Relaxed surfaces of Ta3NbB4Pb (Immm)

Miller indices refer to the conventional cell with roughly a = 3.1 Å, b = 3.3 Å, c = 46.6 Å. A slab's termination, or an adsorbate's site, needn't be the most stable one. Unless it was free, the lattice is the bulk crystal's, which may come from another functional.

A (001) slab (8 B, 2 Nb, 2 Pb and 6 Ta atoms), relaxed in r2SCAN:
18
Lattice="3.1498 0 0 0 3.2704 0 0 0 34.977" pbc="T T F"
Pb 0 0 7.335
Nb 1.575 1.635 9.661
B 0 0 10.504
B 1.575 0 11.444
Ta 0 1.635 12.222
Ta 1.575 0 14.057
B 0 1.635 14.794
B 1.575 1.635 15.835
Ta 0 0 16.574
Ta 1.575 1.635 18.403
B 0 0 19.142
B 1.575 0 20.183
Ta 0 1.635 20.92
Ta 1.575 0 22.756
B 0 1.635 23.533
B 1.575 1.635 24.473
Nb 0 0 25.316
Pb 1.575 1.635 27.642

A (112) slab (40 B, 10 Nb, 10 Pb and 30 Ta atoms), relaxed in r2SCAN:
90
Lattice="4.5406 0 0 -0.0853 23.5229 0 0 0 25.8688" pbc="T T F"
Pb 0.025 2.634 6.694
Nb 2.308 4.122 7.724
B 0.009 4.887 7.711
B 1.111 14.535 7.686
Ta 3.367 15.192 7.778
Ta 1.068 16.951 7.999
B 3.352 17.599 8.054
B 2.301 10.174 8.289
Ta 0.013 10.804 8.353
B 0.042 13.255 8.36
B 3.517 5.901 8.632
Ta 2.304 12.625 8.592
Pb 2.226 21.068 8.744
Ta 1.233 6.372 9.022
B 1.241 8.9 9.006
B 2.254 18.521 9.128
Pb 2.282 1.441 9.247
Ta 3.489 8.257 9.163
Nb -0.031 19.277 9.322
Nb 0.016 3.751 9.785
B 3.425 14.263 9.917
B 2.325 4.511 9.965
Ta 1.164 14.96 9.992
Ta 3.448 16.73 10.218
B 1.175 17.486 10.275
B 0.087 9.865 10.494
Ta 2.359 10.578 10.584
Ta 0.08 12.361 10.77
B 2.359 13.092 10.884
B 1.261 5.337 11.13
Ta 3.54 6.119 11.193
Ta 1.272 7.971 11.373
B 3.55 8.69 11.458
B 0.09 18.357 11.474
Nb 2.348 19.218 11.502
Pb 0.077 21.484 11.479
Pb 0.149 1.3 11.783
Nb 2.41 3.422 12.098
B 0.15 4.284 12.155
B 1.245 13.996 12.152
Ta 3.519 14.721 12.246
Ta 1.263 16.541 12.448
B 3.532 17.33 12.514
B 2.44 9.595 12.739
Ta 0.167 10.319 12.823
Ta 2.444 12.11 13.046
B 0.171 12.834 13.129
B 3.62 5.099 13.355
Ta 1.348 5.888 13.421
Ta 3.633 7.708 13.622
B 1.366 8.433 13.717
B 2.461 18.145 13.714
Nb 0.201 19.007 13.77
Pb 2.462 21.128 14.085
Pb 2.534 0.945 14.39
Nb 0.263 3.211 14.366
B 2.521 4.072 14.395
B 3.602 13.738 14.411
Ta 1.339 14.457 14.496
Ta 3.612 16.31 14.676
B 1.35 17.092 14.739
B 0.252 9.337 14.985
Ta 2.531 10.068 15.099
Ta 0.252 11.851 15.284
B 2.524 12.564 15.375
B 1.436 4.943 15.594
Ta 3.704 5.699 15.651
Ta 1.448 7.469 15.877
B 0.287 17.917 15.904
B 3.727 8.166 15.952
Nb 2.596 18.678 16.084
Nb 2.643 3.152 16.547
Pb 0.33 20.988 16.622
B 0.357 3.908 16.741
Ta 3.663 14.172 16.706
Ta 1.378 16.057 16.847
B 1.37 13.529 16.863
Pb 0.385 1.361 17.125
B 3.635 16.528 17.237
Ta 0.308 9.804 17.277
B 2.57 9.174 17.509
Ta 2.598 11.625 17.515
B 0.31 12.255 17.58
B 3.8 4.83 17.814
Ta 1.543 5.478 17.87
Ta 3.785 7.237 18.091
Nb 0.303 18.307 18.144
B 1.5 7.894 18.183
B 2.602 17.542 18.157
Pb 2.586 19.794 19.175

A (118) slab (40 B, 10 Nb, 10 Pb and 30 Ta atoms), relaxed in r2SCAN with the first 36 atoms held:
90
Lattice="4.5406 0 0 1.9292 25.1104 0 0 0 26.3865" pbc="T T F"
B 1.178 7.994 11.162
Ta 3.363 14.528 11.262
Ta 2.27 11.766 11.408
B 4.455 18.245 11.485
B 4.541 12.458 11.676
Pb 2.1 25.026 11.681
Nb 2.185 19.028 11.789
Ta 5.633 16.234 11.923
B 1.263 4.056 12.069
B 3.363 16.955 12.202
Ta 3.533 4.777 12.348
Nb 2.441 1.983 12.482
B 4.626 8.553 12.595
Pb 4.455 21.095 12.59
B 4.711 2.766 12.786
Ta 2.356 9.245 12.863
Ta 1.263 6.482 13.009
B 3.448 13.017 13.109
B 3.533 7.174 13.277
Ta 1.178 13.709 13.377
Ta 4.626 10.946 13.523
B 2.27 17.425 13.601
B 2.356 11.638 13.791
Pb 4.455 24.206 13.796
Nb 4.541 18.208 13.904
Ta 3.448 15.415 14.038
B 3.619 3.236 14.184
B 5.718 16.135 14.318
Ta 1.348 3.957 14.464
Nb 0.256 1.163 14.597
B 2.441 7.733 14.711
Pb 2.27 20.275 14.706
B 2.526 1.947 14.901
Ta 4.711 8.425 14.979
Ta 3.619 5.663 15.125
B 1.263 12.197 15.224
Pb 4.494 2.439 7.126
B 1.083 5.864 7.974
Ta 3.34 6.451 8.185
Nb 2.242 3.801 8.341
B 4.533 4.557 8.498
B 4.478 10.255 8.451
Ta 2.187 10.858 8.668
Ta 1.113 8.163 8.836
B 3.389 8.853 8.833
B 3.305 14.665 8.944
Ta 5.559 15.259 9.163
Pb 2.351 0.766 9.34
Ta 4.488 12.569 9.349
B 2.229 13.251 9.304
B 2.102 18.917 9.429
Nb 4.362 19.613 9.692
B 5.569 17.624 9.84
Pb 2.104 21.544 9.827
Ta 3.307 16.965 9.871
B 3.449 4.944 9.996
Nb 4.614 2.863 10.335
Ta 1.185 5.634 10.293
B 2.263 9.403 10.501
B 2.356 3.608 10.674
Ta 4.541 10.071 10.771
Ta 3.44 7.343 10.875
B 1.086 13.842 11.014
B 1.355 6.349 15.372
Ta 3.541 12.848 15.512
Ta 2.44 10.12 15.615
B 4.625 16.583 15.713
B 4.718 10.788 15.885
Ta 1.256 14.557 16.094
Nb 2.367 17.328 16.052
B 3.533 15.247 16.39
B 1.413 2.567 16.547
Ta 3.675 3.226 16.515
Pb 2.266 23.757 16.559
Nb 2.619 0.578 16.695
B 0.339 1.274 16.957
Ta 2.493 7.622 17.037
Pb 4.63 19.425 17.046
B 4.752 6.94 17.083
Ta 1.422 4.932 17.224
B 3.677 5.526 17.443
B 3.593 11.339 17.554
Ta 1.328 12.028 17.551
Ta 4.794 9.333 17.718
B 2.503 9.936 17.935
B 2.449 15.634 17.888
Nb 4.739 16.39 18.045
Ta 3.641 13.74 18.202
B 1.357 14.327 18.413
Pb 2.487 17.752 19.26

A (116) slab (40 B, 10 Nb, 10 Pb and 30 Ta atoms), relaxed in r2SCAN with the first 28 atoms held:
90
Lattice="4.5406 0 0 -0.2558 24.3825 0 0 0 24.8613" pbc="T T F"
B 1.178 8.338 10.589
Ta 1.093 16.614 10.633
B 0 12.83 10.714
B 3.363 17.356 10.848
Pb -0.085 21.514 10.876
Pb 0.171 0.335 11.807
B 1.263 4.494 11.835
B 0.085 9.019 11.969
Ta 3.533 5.236 12.05
B 3.448 13.512 12.093
Ta 2.356 9.732 12.176
B 2.27 17.945 12.201
Ta 1.178 14.223 12.3
Nb 2.441 2.464 12.426
Nb 0 18.752 12.435
Ta 1.263 6.993 12.561
B 0.171 3.271 12.66
Ta 0.085 11.484 12.685
B 3.533 7.704 12.768
Ta 3.448 15.98 12.811
B 2.356 12.197 12.893
B 1.178 16.723 13.027
Pb 2.27 20.881 13.054
B 3.619 3.86 14.013
Pb 2.27 24.084 13.986
B 2.441 8.386 14.147
Ta 1.348 4.602 14.229
B 1.263 12.878 14.272
Pb 4.496 2.456 7.021
B 1.084 5.928 7.599
B -0.061 10.343 7.689
Ta 3.341 6.531 7.76
B 3.309 14.779 7.806
Pb 2.112 21.567 7.764
Ta 2.189 10.966 7.85
B 2.108 19.064 7.891
Ta 1.028 15.389 7.969
Nb 2.242 3.904 8.148
B -0.005 4.668 8.237
B 3.39 8.981 8.19
Nb -0.153 19.813 8.224
Ta 1.114 8.295 8.258
B 2.238 13.401 8.262
B 1.044 17.784 8.341
Ta -0.047 12.728 8.384
Ta 3.318 17.159 8.524
Pb 2.348 0.965 9.315
B 3.45 5.187 9.696
B 2.263 9.68 9.808
Ta 1.185 5.905 9.93
B 1.082 14.147 9.937
Ta -0.001 10.37 10.017
Ta 3.362 14.83 10.134
B -0.116 18.553 10.082
Nb 0.074 3.133 10.212
Nb 2.136 19.341 10.212
Ta 3.44 7.661 10.359
B 2.355 3.92 10.489
Ta 2.266 12.123 10.484
Ta 0.175 9.093 14.377
B 0.086 17.296 14.373
Ta 3.541 13.555 14.502
Nb 0.305 1.875 14.65
Nb 2.367 18.083 14.649
Ta 3.619 6.386 14.727
B 2.557 2.663 14.779
Ta 2.442 10.846 14.844
B 1.359 7.069 14.924
Ta 1.256 15.311 14.931
B 0.178 11.536 15.054
B 3.531 16.029 15.166
Pb 0.093 20.251 15.546
Ta 3.664 4.057 16.337
B 1.397 3.432 16.52
Ta 2.488 8.488 16.477
Nb 2.594 1.403 16.637
B 0.203 7.815 16.599
Ta 1.327 12.921 16.604
B 2.446 16.548 16.624
B 3.592 12.235 16.672
Nb 0.198 17.312 16.713
Ta 1.413 5.827 16.893
B 0.333 2.152 16.97
Ta 0.252 10.251 17.011
B 3.673 6.437 17.055
Ta 3.64 14.685 17.102
Pb 0.073 24.031 17.097
B 2.501 10.873 17.172
B 1.356 15.288 17.262
Pb 2.486 18.76 17.84

A (114) slab (40 B, 10 Nb, 10 Pb and 30 Ta atoms), relaxed in r2SCAN with the first 30 atoms held:
90
Lattice="4.5406 0 0 2.0998 23.8489 0 0 0 25.6072" pbc="T T F"
B 4.882 11.391 10.891
Pb 4.796 23.328 10.894
Ta 3.789 6.178 11.036
B 1.519 6.906 11.177
Nb 0.426 1.656 11.316
B 2.697 2.481 11.475
B 2.611 16.62 11.905
Nb 4.882 17.445 12.064
B 3.789 12.195 12.203
Ta 1.519 12.923 12.344
B 4.967 7.71 12.489
Pb 2.611 19.621 12.486
Ta 2.697 8.439 12.63
Ta 3.789 14.719 12.692
B 1.604 3.191 12.768
B 1.519 15.478 12.839
Ta 3.874 3.95 12.916
Ta 4.967 10.231 12.977
B 2.697 10.959 13.118
Pb 2.611 22.897 13.121
Ta 1.604 5.746 13.264
B 3.874 6.474 13.405
Nb 2.782 1.224 13.543
B 0.512 2.05 13.703
B 4.967 16.188 14.132
Nb 2.697 17.013 14.292
B 1.604 11.764 14.43
Ta 3.874 12.491 14.571
B 2.782 7.279 14.716
Pb 4.967 19.19 14.713
Pb 2.437 19.61 6.888
B 2.435 17.245 7.472
Nb 4.71 17.995 7.669
B 3.651 13.024 7.816
Ta 1.369 13.644 7.919
Pb 0.294 0.712 8.14
B 4.826 8.602 8.109
B 5.922 16.05 8.11
Ta 2.534 9.239 8.214
Ta 3.657 15.444 8.33
B 1.437 4.177 8.431
B 2.586 11.692 8.379
Ta 3.686 4.806 8.535
Ta 4.839 11.047 8.583
B 3.738 7.287 8.728
Ta 1.459 6.615 8.866
Nb 2.578 2.199 9.178
B 0.338 2.995 9.198
B 4.763 17.002 9.721
Nb 2.477 17.8 9.778
Pb 4.767 19.972 9.921
B 1.419 12.613 10
Ta 3.701 13.304 10.132
B 2.606 8.146 10.28
Ta 4.881 8.859 10.422
Ta 1.44 15.116 10.46
B 3.794 3.654 10.58
B 3.697 15.879 10.632
Ta 1.527 4.404 10.746
Ta 2.607 10.65 10.728
Ta 5.057 8.019 14.879
Ta 1.596 14.265 14.861
B 3.966 2.79 14.975
B 3.869 15.015 15.027
Ta 1.683 3.554 15.147
Ta 2.783 9.811 15.185
B 5.057 10.523 15.327
Ta 3.963 5.365 15.475
B 1.704 6.057 15.607
Pb 4.996 22.547 15.686
Nb 0.646 0.869 15.829
B 2.9 1.668 15.886
B 2.785 15.674 16.409
Nb 5.086 16.47 16.429
Ta 1.664 12.054 16.741
B 3.926 11.383 16.879
Ta 2.825 7.623 17.025
Ta 3.977 13.864 17.072
B 5.077 6.977 17.228
B 1.686 14.493 17.176
Ta 4.007 3.225 17.277
Ta 5.13 9.431 17.393
B 1.741 2.619 17.497
B 2.838 10.067 17.499
Pb 2.829 17.957 17.467
Ta 1.754 5.025 17.688
B 4.012 5.646 17.791
Nb 2.953 0.675 17.938
B 0.688 1.424 18.135
Pb 2.785 22.908 18.719

A (110) slab (40 B, 10 Nb, 10 Pb and 30 Ta atoms), relaxed in r2SCAN with the first 36 atoms held:
90
Lattice="4.5406 0 0 -2.2703 23.4133 0 0 0 25.1091" pbc="T T F"
B 1.263 5.669 10.853
Ta 3.533 6.442 10.853
Ta 1.263 8.271 10.853
B 3.533 9.013 10.853
B 1.263 14.401 10.853
Ta -1.007 15.142 10.853
Ta 1.263 16.972 10.853
B -1.007 17.745 10.853
Pb 0.171 1.668 11.987
Nb 2.441 3.885 11.987
B 0.171 4.726 11.987
B 2.441 10.052 11.987
Ta 0.171 10.794 11.987
Ta 2.441 12.619 11.987
B 0.171 13.361 11.987
B 2.441 18.688 11.987
Nb 0.171 19.528 11.987
Pb -2.1 21.745 11.987
B 3.619 5.669 13.122
Ta 1.348 6.442 13.122
Ta 3.619 8.271 13.122
B 1.348 9.013 13.122
B -0.922 14.401 13.122
Ta 1.348 15.142 13.122
Ta -0.922 16.972 13.122
B 1.348 17.745 13.122
Pb 2.526 1.668 14.256
Nb 0.256 3.885 14.256
B 2.526 4.726 14.256
B 0.256 10.052 14.256
Ta 2.526 10.794 14.256
Ta 0.256 12.619 14.256
B 2.526 13.361 14.256
B 0.256 18.688 14.256
Nb 2.526 19.528 14.256
Pb 0.256 21.745 14.256
Pb 0.003 2.601 6.579
Pb 2.274 20.813 6.579
B -0.013 4.867 7.508
B 2.296 10.156 7.514
Ta 0.01 10.814 7.535
Ta 2.28 12.599 7.535
B 0.026 13.257 7.514
B 2.257 18.546 7.508
Nb 2.275 4.107 7.563
Nb 0.005 19.307 7.563
B 3.483 5.935 8.358
B 1.212 8.983 8.407
B -1.058 14.43 8.407
B 1.213 17.478 8.358
Ta 3.467 8.347 8.603
Ta 1.197 15.066 8.603
Ta 1.209 6.476 8.66
Ta -1.062 16.937 8.66
Pb 2.314 1.727 9.397
Pb 0.043 21.686 9.397
Nb 0.034 3.928 9.688
B 0.089 10.077 9.742
B 2.359 13.336 9.742
Nb 2.304 19.485 9.688
B 2.335 4.732 9.756
Ta 2.359 10.813 9.756
Ta 0.088 12.6 9.756
B 0.065 18.681 9.756
Ta 3.7 6.497 15.334
Ta 1.43 16.916 15.334
B 1.435 5.72 15.353
Ta 1.441 8.288 15.361
B -0.827 9.015 15.37
B 1.443 14.398 15.37
Ta -0.83 15.125 15.361
B -0.836 17.693 15.353
Nb 2.654 4.027 16.458
Ta 0.327 10.769 16.501
Ta 2.598 12.645 16.501
Nb 0.384 19.386 16.458
B 0.36 4.822 16.583
B 2.63 18.591 16.583
B 2.586 10.149 16.748
B 0.316 13.265 16.748
Pb 0.401 2.375 17.202
Pb -1.869 21.039 17.202
B 3.797 5.842 17.566
Ta 1.545 6.504 17.55
Ta -0.748 8.29 17.579
B 1.505 8.962 17.597
B -0.765 14.452 17.597
Ta 1.522 15.124 17.579
Ta -0.725 16.909 17.55
B 1.526 17.571 17.566
